Relaxed structures: ZrVSb

In ZrVSb, every Zr atom was replaced by Sc or Hf. Each began in the structure of ZrVSb, and the atoms and the lattice relaxed within its symmetry.

ZrVSb (I4/mmm), relaxed in PBEsol (our DFT code):
{"group": "I4/mmm", "cell": {"a": 3.984, "c": 14.338}, "sites": [["Sb", "4e", 0, 0, 0.3702], ["V", "4c", 0, 0.5, 0], ["Zr", "4e", 0, 0, 0.1653]]}

ZrVSb (I4/mmm), relaxed in LDA (Quantum ESPRESSO):
{"group": "I4/mmm", "cell": {"a": 3.954, "c": 14.224}, "sites": [["Sb", "4e", 0, 0, 0.3702], ["V", "4c", 0, 0.5, 0], ["Zr", "4e", 0, 0, 0.1651]]}

ZrVSb (I4/mmm), relaxed in rSCAN (VASP):
{"group": "I4/mmm", "cell": {"a": 4.023, "c": 14.442}, "sites": [["Sb", "4e", 0, 0, 0.3698], ["V", "4c", 0, 0.5, 0], ["Zr", "4e", 0, 0, 0.1646]]}

ZrVSb (I4/mmm), relaxed in MS0 (VASP):
{"group": "I4/mmm", "cell": {"a": 3.986, "c": 14.557}, "sites": [["Sb", "4e", 0, 0, 0.3701], ["V", "4c", 0, 0.5, 0], ["Zr", "4e", 0, 0, 0.1675]]}

ZrVSb (I4/mmm), relaxed in HSE06 (our DFT code):
{"group": "I4/mmm", "cell": {"a": 3.988, "c": 14.452}, "sites": [["Sb", "4e", 0, 0, 0.3703], ["V", "4c", 0, 0.5, 0], ["Zr", "4e", 0, 0, 0.1665]]}

ZrVSb (I4/mmm), relaxed in HISS+SOC (our DFT code):
{"group": "I4/mmm", "cell": {"a": 3.958, "c": 14.653}, "sites": [["Sb", "4e", 0, 0, 0.3706], ["V", "4c", 0, 0.5, 0], ["Zr", "4e", 0, 0, 0.171]]}

ScVSb (I4/mmm), relaxed in PBEsol (our DFT code):
{"group": "I4/mmm", "cell": {"a": 3.927, "c": 14.693}, "sites": [["Sb", "4e", 0, 0, 0.3691], ["Sc", "4e", 0, 0, 0.1695], ["V", "4c", 0, 0.5, 0]]}

ScVSb (I4/mmm), relaxed in MS0 (VASP):
{"group": "I4/mmm", "cell": {"a": 3.953, "c": 14.892}, "sites": [["Sb", "4e", 0, 0, 0.3698], ["Sc", "4e", 0, 0, 0.1712], ["V", "4c", 0, 0.5, 0]]}

ScVSb (I4/mmm), relaxed in HSE06 (our DFT code):
{"group": "I4/mmm", "cell": {"a": 3.932, "c": 14.872}, "sites": [["Sb", "4e", 0, 0, 0.37], ["Sc", "4e", 0, 0, 0.172], ["V", "4c", 0, 0.5, 0]]}

ScVSb (I4/mmm), relaxed in HISS+SOC (our DFT code):
{"group": "I4/mmm", "cell": {"a": 4.032, "c": 14.537}, "sites": [["Sb", "4e", 0, 0, 0.3665], ["Sc", "4e", 0, 0, 0.1636], ["V", "4c", 0, 0.5, 0]]}

HfVSb (I4/mmm), relaxed in PBEsol (our DFT code):
{"group": "I4/mmm", "cell": {"a": 4.01, "c": 13.968}, "sites": [["Hf", "4e", 0, 0, 0.1589], ["Sb", "4e", 0, 0, 0.3669], ["V", "4c", 0, 0.5, 0]]}

HfVSb (I4/mmm), relaxed in LDA (Quantum ESPRESSO):
{"group": "I4/mmm", "cell": {"a": 3.98, "c": 13.832}, "sites": [["Hf", "4e", 0, 0, 0.158], ["Sb", "4e", 0, 0, 0.3666], ["V", "4c", 0, 0.5, 0]]}

HfVSb (I4/mmm), relaxed in rSCAN (VASP):
{"group": "I4/mmm", "cell": {"a": 4.038, "c": 14.069}, "sites": [["Hf", "4e", 0, 0, 0.1586], ["Sb", "4e", 0, 0, 0.3662], ["V", "4c", 0, 0.5, 0]]}

HfVSb (I4/mmm), relaxed in MS0 (VASP):
{"group": "I4/mmm", "cell": {"a": 4.006, "c": 14.093}, "sites": [["Hf", "4e", 0, 0, 0.1603], ["Sb", "4e", 0, 0, 0.3657], ["V", "4c", 0, 0.5, 0]]}

HfVSb (I4/mmm), relaxed in HSE06 (our DFT code):
{"group": "I4/mmm", "cell": {"a": 4.014, "c": 14.115}, "sites": [["Hf", "4e", 0, 0, 0.1608], ["Sb", "4e", 0, 0, 0.3676], ["V", "4c", 0, 0.5, 0]]}

HfVSb (I4/mmm), relaxed in HISS+SOC (our DFT code):
{"group": "I4/mmm", "cell": {"a": 3.965, "c": 14.377}, "sites": [["Hf", "4e", 0, 0, 0.1678], ["Sb", "4e", 0, 0, 0.3686], ["V", "4c", 0, 0.5, 0]]}
